Relaxed structures from a DFT study of Ru(0001) under a methylated silica monolayer that faces it with 4 hydroxyl groups per Si8O12 cell

They can include metastable forms and reference structures, such as a clean host or a free molecule. Learned potentials proposed many of the starting structures, and made any amorphous part.

A slab (C4H16O16Ru52Si8), relaxed in r2SCAN+rVV10 with the first 26 atoms held:
96
Lattice="9.4392 2.3356 0 -6.7423 7.0068 0 0 0 30" pbc="T T F"
Ru 0 1.557 7.5
Ru 2.697 1.557 7.5
Ru 5.394 1.557 7.5
Ru -1.348 3.893 7.5
Ru 1.348 3.893 7.5
Ru 4.045 3.893 7.5
Ru 6.742 3.893 7.5
Ru -5.394 6.228 7.5
Ru -2.697 6.228 7.5
Ru 0 6.228 7.5
Ru 2.697 6.228 7.5
Ru 5.394 6.228 7.5
Ru 1.348 8.564 7.5
Ru 0 0 9.626
Ru -1.348 2.336 9.626
Ru 1.348 2.336 9.626
Ru 4.045 2.336 9.626
Ru 6.742 2.336 9.626
Ru -2.697 4.671 9.626
Ru 0 4.671 9.626
Ru 2.697 4.671 9.626
Ru 5.394 4.671 9.626
Ru -4.045 7.007 9.626
Ru -1.348 7.007 9.626
Ru 1.348 7.007 9.626
Ru 4.045 7.007 9.626
Ru 4.046 3.889 11.748
Ru -0.003 6.231 11.746
Ru 1.351 8.572 11.749
Ru 0.002 1.556 11.76
Ru 2.697 1.562 11.771
Ru 5.391 1.561 11.767
Ru -1.347 3.888 11.75
Ru 1.352 3.888 11.763
Ru 6.741 3.894 11.766
Ru -5.396 6.233 11.755
Ru -2.699 6.23 11.755
Ru 2.7 6.221 11.757
Ru 5.392 6.224 11.752
Ru 4.04 2.337 13.802
Ru 6.736 2.335 13.84
Ru -1.366 2.355 13.791
Ru -2.703 4.674 13.8
Ru 0 4.703 13.792
Ru 2.698 4.685 13.805
Ru 5.385 4.688 13.81
Ru -4.034 6.989 13.805
Ru -1.369 6.982 13.796
Ru 1.372 6.989 13.776
Ru 4.052 7.004 13.806
Ru 2.712 9.325 13.79
Ru 1.345 2.327 13.87
H -1.327 4.216 15.831
H 1.283 6.141 16.044
O 6.865 2.149 16.065
O 1.19 2.453 16.214
H 0.613 8.32 16.246
H 0.507 3.159 16.279
O -0.899 4.144 16.73
O 1.394 6.807 16.764
O 5.853 4.325 17.196
Si 6.069 2.737 17.37
O 3.917 6.157 17.52
Si 1.223 1.598 17.61
O 4.625 2.059 17.581
O -4.249 7.613 17.647
O -0.123 0.723 17.78
O -1.797 6.462 17.757
Si -1.615 4.874 17.997
Si 2.404 6.455 17.998
Si 5.243 5.48 18.181
Si -2.73 7.708 18.23
O -3.079 4.302 18.336
O 6.973 2.354 18.669
O 1.907 5.157 18.803
O 1.263 2.64 18.858
Si 8.569 2.27 18.992
O 2.329 7.732 18.99
O -0.626 4.54 19.242
Si 0.92 4.093 19.505
H 4.213 3.913 19.776
C 4.881 4.773 19.85
C -2.762 7.78 20.074
H 5.805 4.446 20.331
H 3.331 1.577 20.427
H 4.405 5.516 20.494
H -3.137 6.839 20.484
H -1.758 7.945 20.469
C -0.563 0.655 20.656
H -0.929 1.682 20.701
H 0.5 0.662 20.901
C 1.221 4.04 21.318
H 8.353 2.409 21.418
H 2.251 3.75 21.535
H 0.557 3.333 21.817
H 1.052 5.027 21.755

A slab (C4H16O16Ru52Si8), relaxed in r2SCAN+rVV10 with the first 26 atoms held:
96
Lattice="9.4392 2.3356 0 -6.7423 7.0068 0 0 0 30" pbc="T T F"
Ru 0 1.557 7.5
Ru 2.697 1.557 7.5
Ru 5.394 1.557 7.5
Ru -1.348 3.893 7.5
Ru 1.348 3.893 7.5
Ru 4.045 3.893 7.5
Ru 6.742 3.893 7.5
Ru -5.394 6.228 7.5
Ru -2.697 6.228 7.5
Ru 0 6.228 7.5
Ru 2.697 6.228 7.5
Ru 5.394 6.228 7.5
Ru 1.348 8.564 7.5
Ru 0 0 9.626
Ru -1.348 2.336 9.626
Ru 1.348 2.336 9.626
Ru 4.045 2.336 9.626
Ru 6.742 2.336 9.626
Ru -2.697 4.671 9.626
Ru 0 4.671 9.626
Ru 2.697 4.671 9.626
Ru 5.394 4.671 9.626
Ru -4.045 7.007 9.626
Ru -1.348 7.007 9.626
Ru 1.348 7.007 9.626
Ru 4.045 7.007 9.626
Ru 5.395 1.553 11.742
Ru 1.347 3.892 11.75
Ru 0.001 1.551 11.755
Ru 2.697 1.551 11.753
Ru -1.347 3.9 11.751
Ru 4.04 3.891 11.753
Ru 6.74 3.89 11.756
Ru -5.393 6.223 11.761
Ru -2.695 6.231 11.757
Ru 0.003 6.228 11.767
Ru 2.697 6.234 11.782
Ru 5.392 6.234 11.761
Ru 1.351 8.558 11.758
Ru 0.008 0.037 13.792
Ru -1.348 2.34 13.794
Ru 1.346 2.328 13.805
Ru 4.052 2.318 13.8
Ru 6.726 2.36 13.79
Ru -0.01 4.645 13.801
Ru 2.678 4.638 13.788
Ru 5.427 4.647 13.789
Ru -2.673 4.662 13.796
Ru -4.04 7.032 13.805
Ru -1.37 7.007 13.804
Ru 1.33 6.998 13.856
Ru 4.073 7.008 13.857
H 3.918 3.845 15.705
H 8.014 3.346 15.877
O 4.185 6.792 16.132
O 1.284 7.204 16.131
H 3.898 5.852 16.278
H 1.476 8.16 16.25
O 3.64 4.261 16.576
O 8.06 2.951 16.788
O -3.605 6.176 17.235
O -1.141 7.027 17.219
Si 0.403 6.632 17.396
O 3.662 1.762 17.458
O 0.553 5.032 17.475
Si -4.81 5.161 17.537
O 0.287 2.423 17.928
Si 3.678 3.306 17.899
Si -2.599 7.278 17.876
Si -1.074 1.563 18.072
O 3.41 8.313 18.204
O -2.229 2.654 18.377
Si 0.803 3.835 18.553
O 4.992 6.327 18.597
O 0.995 7.33 18.741
O 4.986 3.649 18.789
O 2.4 3.684 18.81
Si 5.786 5.022 19.147
O 8.423 2.854 19.325
Si 2.187 8.309 19.274
C -2.575 7.143 19.718
H -1.055 4.362 20.067
H -2.341 6.133 20.057
H -3.555 7.415 20.12
H -1.835 7.825 20.144
C 0.019 4.222 20.176
H 0.446 5.137 20.595
H 0.182 3.409 20.887
H 3.024 6.699 20.901
C 2.703 7.742 20.944
C 5.982 5.136 20.974
H -3.03 3.756 21.283
H 6.637 4.339 21.329
H 3.535 8.337 21.326
H 5.015 5.024 21.468
H 1.878 7.815 21.655

A slab (C4H16O16Ru52Si8), relaxed in r2SCAN+rVV10 with the first 26 atoms held:
96
Lattice="9.4392 2.3356 0 -6.7423 7.0068 0 0 0 30" pbc="T T F"
Ru 0 1.557 7.5
Ru 2.697 1.557 7.5
Ru 5.394 1.557 7.5
Ru -1.348 3.893 7.5
Ru 1.348 3.893 7.5
Ru 4.045 3.893 7.5
Ru 6.742 3.893 7.5
Ru -5.394 6.228 7.5
Ru -2.697 6.228 7.5
Ru 0 6.228 7.5
Ru 2.697 6.228 7.5
Ru 5.394 6.228 7.5
Ru 1.348 8.564 7.5
Ru 0 0 9.626
Ru -1.348 2.336 9.626
Ru 1.348 2.336 9.626
Ru 4.045 2.336 9.626
Ru 6.742 2.336 9.626
Ru -2.697 4.671 9.626
Ru 0 4.671 9.626
Ru 2.697 4.671 9.626
Ru 5.394 4.671 9.626
Ru -4.045 7.007 9.626
Ru -1.348 7.007 9.626
Ru 1.348 7.007 9.626
Ru 4.045 7.007 9.626
Ru 0.001 1.567 11.741
Ru 2.701 6.23 11.746
Ru 2.696 1.556 11.771
Ru 5.39 1.553 11.754
Ru -1.353 3.894 11.768
Ru 1.343 3.89 11.76
Ru 4.052 3.887 11.757
Ru 6.746 3.894 11.757
Ru -5.389 6.229 11.75
Ru -2.697 6.23 11.769
Ru -0.006 6.225 11.764
Ru 5.397 6.233 11.75
Ru 1.348 8.561 11.757
Ru -1.363 2.318 13.806
Ru 1.358 2.337 13.791
Ru 4.058 2.345 13.803
Ru 6.744 2.329 13.807
Ru 9.419 2.343 13.777
Ru -2.715 4.661 13.801
Ru 2.729 4.665 13.784
Ru 5.397 4.674 13.809
Ru -1.338 7.026 13.805
Ru 1.352 7.031 13.793
Ru 4.041 6.991 13.791
Ru 0.001 4.669 13.851
Ru -4.049 7.006 13.866
H 3.027 5.916 15.913
H 1.819 8.529 15.861
O 0.252 4.534 16.084
H -5.343 6.577 16.205
O -4.422 6.911 16.212
H 1.164 4.861 16.286
O 2.74 5.391 16.705
O 2.234 8.68 16.751
O -1.603 2.973 17.178
Si -0.632 4.236 17.428
O 5.236 4.743 17.486
Si -4.076 7.637 17.639
O 1.901 2.049 17.76
O -1.554 5.488 17.847
O -2.488 7.893 17.778
O 0.181 7.456 17.944
Si 3.766 5.214 17.962
Si 1.228 8.687 18.029
Si 6.722 4.579 18.128
O 7.08 3.007 18.185
Si -1.297 6.986 18.426
O 0.419 4 18.643
O 3.926 6.583 18.787
O 3.072 4.121 18.934
O -4.596 6.694 18.853
Si 1.77 3.148 18.956
O 2.23 8.563 19.305
Si 3.756 8.015 19.512
C -2.666 2.942 19.84
H -2.807 4.024 19.822
H -1.705 2.732 20.315
C -1.39 7.021 20.267
H 5.985 4.842 20.459
C 1.633 2.388 20.626
H -2.373 6.697 20.616
H -1.212 8.031 20.644
H 0.772 1.717 20.673
H -0.634 6.362 20.7
H 2.526 1.811 20.876
C 4.085 7.861 21.315
H 1.505 3.163 21.385
H -4.344 5.154 21.498
H -5.462 6.484 21.824
H 3.383 7.158 21.769

A slab (C4H16O16Ru52Si8), relaxed in r2SCAN+rVV10 with the first 26 atoms held:
96
Lattice="9.4392 2.3356 0 -6.7423 7.0068 0 0 0 30" pbc="T T F"
Ru 0 1.557 7.5
Ru 2.697 1.557 7.5
Ru 5.394 1.557 7.5
Ru -1.348 3.893 7.5
Ru 1.348 3.893 7.5
Ru 4.045 3.893 7.5
Ru 6.742 3.893 7.5
Ru -5.394 6.228 7.5
Ru -2.697 6.228 7.5
Ru 0 6.228 7.5
Ru 2.697 6.228 7.5
Ru 5.394 6.228 7.5
Ru 1.348 8.564 7.5
Ru 0 0 9.626
Ru -1.348 2.336 9.626
Ru 1.348 2.336 9.626
Ru 4.045 2.336 9.626
Ru 6.742 2.336 9.626
Ru -2.697 4.671 9.626
Ru 0 4.671 9.626
Ru 2.697 4.671 9.626
Ru 5.394 4.671 9.626
Ru -4.045 7.007 9.626
Ru -1.348 7.007 9.626
Ru 1.348 7.007 9.626
Ru 4.045 7.007 9.626
Ru -0.007 1.554 11.743
Ru 4.043 3.893 11.747
Ru 2.699 1.557 11.759
Ru 5.4 1.554 11.758
Ru -1.348 3.893 11.767
Ru 1.345 3.895 11.754
Ru 6.752 3.888 11.759
Ru -5.398 6.231 11.753
Ru -2.692 6.229 11.756
Ru -0.001 6.228 11.765
Ru 2.691 6.229 11.752
Ru 5.395 6.237 11.755
Ru 1.349 8.561 11.775
Ru -1.356 2.332 13.792
Ru 1.362 2.309 13.787
Ru 4.027 2.329 13.788
Ru -2.72 4.672 13.805
Ru 2.719 4.675 13.795
Ru 5.387 4.696 13.774
Ru -6.727 7.002 13.805
Ru -4.046 7.008 13.809
Ru -1.368 7.017 13.799
Ru 1.368 7.006 13.806
Ru 4.036 7.006 13.807
Ru 6.74 2.34 13.863
Ru -0.007 4.671 13.853
H 2.6 2.668 15.913
H 4.247 5.018 15.857
O 0.025 4.389 16.085
O 6.474 2.614 16.209
H 5.727 3.248 16.205
H 0.767 3.767 16.286
O 2.007 2.663 16.708
O 4.595 4.741 16.745
O -2.257 5.211 17.176
Si -0.68 5.001 17.43
O -4.042 7.185 17.483
Si 7.278 2.677 17.634
O -1.318 1.715 17.757
O 1.554 8.438 17.77
O 2.513 5.908 17.945
O -0.058 6.425 17.855
Si 2.364 1.683 17.964
Si 4.104 5.618 18.023
Si -3.448 5.812 18.124
O 4.805 7.055 18.172
Si 1.368 6.956 18.426
O -0.361 3.969 18.642
O 3.621 2.235 18.798
O 6.202 2.65 18.849
O 1.064 1.727 18.929
Si -0.427 2.373 18.953
O 4.504 4.692 19.3
Si 4.784 3.095 19.513
C -2.824 6.111 19.838
H -1.96 6.778 19.827
H -2.522 5.173 20.31
C 1.36 7.064 20.267
H -3.599 6.569 20.457
C -1.155 2.112 20.622
H 2.324 7.424 20.636
H 0.585 7.751 20.615
H -2.165 2.526 20.669
H 1.176 6.082 20.707
H 8.227 3.386 20.871
C 4.819 2.742 21.317
H -0.547 2.608 21.382
H 4.995 1.681 21.505
H 3.863 3.008 21.772
H 5.602 3.311 21.821

A slab (C4H16O16Ru52Si8), relaxed in r2SCAN+rVV10 with the first 26 atoms held:
96
Lattice="9.4392 2.3356 0 -6.7423 7.0068 0 0 0 30" pbc="T T F"
Ru 0 1.557 7.5
Ru 2.697 1.557 7.5
Ru 5.394 1.557 7.5
Ru -1.348 3.893 7.5
Ru 1.348 3.893 7.5
Ru 4.045 3.893 7.5
Ru 6.742 3.893 7.5
Ru -5.394 6.228 7.5
Ru -2.697 6.228 7.5
Ru 0 6.228 7.5
Ru 2.697 6.228 7.5
Ru 5.394 6.228 7.5
Ru 1.348 8.564 7.5
Ru 0 0 9.626
Ru -1.348 2.336 9.626
Ru 1.348 2.336 9.626
Ru 4.045 2.336 9.626
Ru 6.742 2.336 9.626
Ru -2.697 4.671 9.626
Ru 0 4.671 9.626
Ru 2.697 4.671 9.626
Ru 5.394 4.671 9.626
Ru -4.045 7.007 9.626
Ru -1.348 7.007 9.626
Ru 1.348 7.007 9.626
Ru 4.045 7.007 9.626
Ru 0.001 1.565 11.743
Ru 2.698 6.23 11.747
Ru 2.696 1.557 11.767
Ru 5.392 1.553 11.756
Ru -1.351 3.894 11.775
Ru 1.34 3.887 11.759
Ru 4.052 3.887 11.755
Ru 6.747 3.895 11.753
Ru -5.39 6.231 11.754
Ru -2.696 6.229 11.766
Ru -0.006 6.225 11.759
Ru 5.397 6.233 11.752
Ru 1.347 8.562 11.759
Ru -1.361 2.324 13.805
Ru 1.349 2.344 13.792
Ru 6.744 2.336 13.809
Ru 9.41 2.337 13.787
Ru 4.058 2.356 13.804
Ru -2.707 4.655 13.806
Ru 2.722 4.665 13.774
Ru 5.397 4.679 13.807
Ru -1.33 7.019 13.799
Ru 1.352 7.026 13.788
Ru 4.037 6.986 13.795
Ru 0.004 4.671 13.863
Ru -4.043 7.014 13.854
H 3.565 5.494 15.859
H 2.355 8.095 15.914
O -4.306 7.132 16.086
O 0.373 4.76 16.212
H 1.296 5.089 16.21
H -5.215 6.799 16.287
O 3.151 5.33 16.748
O 2.647 8.61 16.71
O 4.29 1.69 17.178
Si -3.422 7.435 17.43
O 6.891 2.255 17.486
Si 0.021 4.032 17.637
O 0.783 2.612 17.759
O -1.568 3.779 17.77
O -2.5 6.184 17.853
O 5.202 6.553 17.946
Si 4.156 5.32 18.027
Si 1.618 8.789 17.965
Si 5.404 2.421 18.127
O 5.048 3.994 18.18
Si -2.756 4.684 18.426
O 2.268 0.666 18.644
O 1.454 7.421 18.791
O -0.385 0.539 18.938
O 0.539 4.974 18.853
Si 0.916 1.515 18.957
O 3.153 5.44 19.302
Si 1.628 5.988 19.513
C 5.351 1.726 19.84
H -1.25 7.651 19.825
H 4.39 1.937 20.313
C -2.657 4.64 20.266
H 6.139 2.164 20.459
C 1.054 2.279 20.624
H -2.827 3.626 20.638
H -1.675 4.969 20.613
H 1.916 2.949 20.667
H -3.416 5.291 20.706
H 0.163 2.858 20.873
C 1.303 6.139 21.317
H 1.183 1.507 21.386
H 0.298 6.52 21.504
H 1.403 5.177 21.822
H 2.013 6.833 21.77

A slab (C4H16O16Si8), relaxed in r2SCAN+rVV10 with the first 44 atoms held:
44
Lattice="9.4392 2.3356 0 -6.7423 7.0068 0 0 0 30" pbc="T T F"
Si 2.623 6.56 17.844
H 0.768 8.326 15.922
O 7.11 2.197 15.977
H 1.576 5.668 16.077
H -2.049 3.228 16.316
H 0.207 3.392 16.317
O 1.112 3.084 16.513
O -1.517 4.021 16.471
O 1.689 6.522 16.507
Si 6.346 2.585 17.34
O 6.074 4.191 17.296
O 4.917 1.876 17.527
O -2.416 6.324 17.464
O 4.032 5.821 17.579
O 2.449 1.171 17.811
Si -1.892 4.846 17.834
Si 1.234 2.223 17.878
O -0.134 1.397 18.16
Si -2.774 7.746 18.171
O 2.872 8.111 18.195
Si 5.326 5.203 18.343
O 7.243 2.209 18.654
O -3.047 4.059 18.655
O -0.563 4.954 18.74
Si 8.848 2.358 18.896
O 1.461 3.243 19.137
O 1.881 5.861 19.107
Si 0.83 4.696 19.533
H 4.001 3.716 19.766
C 4.839 4.396 19.923
C -2.547 7.606 19.999
H -1.484 7.54 20.243
H 5.668 3.833 20.358
H -3.04 6.709 20.381
H 3.781 1.464 20.521
H 4.522 5.155 20.642
C 9.211 2.398 20.7
H -5.899 7.192 20.873
H -0.744 0.892 21.188
H 2.154 8.476 21.178
C 0.557 4.77 21.349
H 0.176 5.748 21.648
H -0.167 4.016 21.661
H 1.488 4.588 21.888
